Relaxed crystal structures

V5Ge3 (I4/mcm), relaxed in PBEsol:
{"group": "I4/mcm", "cell": {"a": 9.467, "c": 4.778}, "sites": [["V", "4b", 0, 0.5, 0.25], ["V", "16k", 0.0755, 0.2285, 0], ["Ge", "4a", 0, 0, 0.25], ["Ge", "8h", 0.166, 0.666, 0]]}

Al5Ge3 (Cmcm), relaxed in r2SCAN:
{"group": "Cmcm", "cell": {"a": 4.012, "b": 38.01, "c": 3.966}, "sites": [["Al", "4c", 0, 0.1425, 0.25], ["Al", "4c", 0, 0.3525, 0.25], ["Al", "4c", 0, 0.6988, 0.25], ["Al", "4c", 0, 0.8036, 0.25], ["Al", "4c", 0, 0.2499, 0.25], ["Ge", "4c", 0, 0.981, 0.25], ["Ge", "4c", 0, 0.4433, 0.25], ["Ge", "4c", 0, 0.5981, 0.25]]}

Al5Ge3 (Pmma), relaxed in r2SCAN:
{"group": "Pmma", "cell": {"a": 4.003, "b": 3.974, "c": 37.629}, "sites": [["Al", "2f", 0.25, 0.5, 0.7424], ["Al", "2e", 0.25, 0, 0.2629], ["Al", "2f", 0.25, 0.5, 0.3148], ["Al", "2e", 0.25, 0, 0.6872], ["Al", "2f", 0.25, 0.5, 0.6331], ["Al", "2e", 0.25, 0, 0.3672], ["Al", "2f", 0.25, 0.5, 0.4206], ["Al", "2e", 0.25, 0, 0.5799], ["Al", "2f", 0.25, 0.5, 0.5267], ["Al", "2e", 0.25, 0, 0.4735], ["Ge", "2e", 0.25, 0, 0.0189], ["Ge", "2f", 0.25, 0.5, 0.0569], ["Ge", "2f", 0.25, 0.5, 0.9053], ["Ge", "2e", 0.25, 0, 0.8672], ["Ge", "2e", 0.25, 0, 0.1709], ["Ge", "2f", 0.25, 0.5, 0.2128]]}

Ni5Ge3 (P-62m), relaxed in r2SCAN:
{"group": "P-62m", "cell": {"a": 6.765, "c": 4.952}, "sites": [["Ni", "1a", 0, 0, 0], ["Ni", "3g", 0.3363, 0, 0.5], ["Ni", "6i", 0.6651, 0, 0.2468], ["Ge", "3f", 0.3508, 0, 0], ["Ge", "1b", 0, 0, 0.5], ["Ge", "2d", "1/3", "2/3", 0.5]]}

Co5Ge3 (P-62m), relaxed in r2SCAN:
{"group": "P-62m", "cell": {"a": 6.868, "c": 4.859}, "sites": [["Co", "1a", 0, 0, 0], ["Co", "3g", 0.3384, 0, 0.5], ["Co", "6i", 0.6698, 0, 0.2433], ["Ge", "3f", 0.349, 0, 0], ["Ge", "1b", 0, 0, 0.5], ["Ge", "2d", "1/3", "2/3", 0.5]]}

Co5Ge3 (P-62m), no spin, relaxed in r2SCAN:
{"group": "P-62m", "cell": {"a": 6.715, "c": 4.89}, "sites": [["Co", "1a", 0, 0, 0], ["Co", "3g", 0.338, 0, 0.5], ["Co", "6i", 0.6699, 0, 0.249], ["Ge", "3f", 0.3556, 0, 0], ["Ge", "1b", 0, 0, 0.5], ["Ge", "2d", "1/3", "2/3", 0.5]]}

Ni5Ge3 (Cm), relaxed in r2SCAN:
{"group": "Cm", "cell": {"a": 6.776, "b": 11.709, "c": 4.959, "beta": 91.61}, "sites": [["Ni", "2a", 0, 0, 0], ["Ni", "2a", 0.3321, 0, 0.4599], ["Ni", "4b", 0.8307, 0.1682, 0.5196], ["Ni", "2a", 0.6712, 0, 0.2461], ["Ni", "2a", 0.6569, 0, 0.7514], ["Ni", "4b", 0.6493, 0.3246, 0.246], ["Ni", "4b", 0.6815, 0.3401, 0.7527], ["Ge", "2a", 0.352, 0, -0.0147], ["Ge", "4b", 0.82, 0.1754, 0.0066], ["Ge", "2a", -0.0014, 0, 0.5], ["Ge", "4b", -0.0021, 0.3341, 0.4992]]}
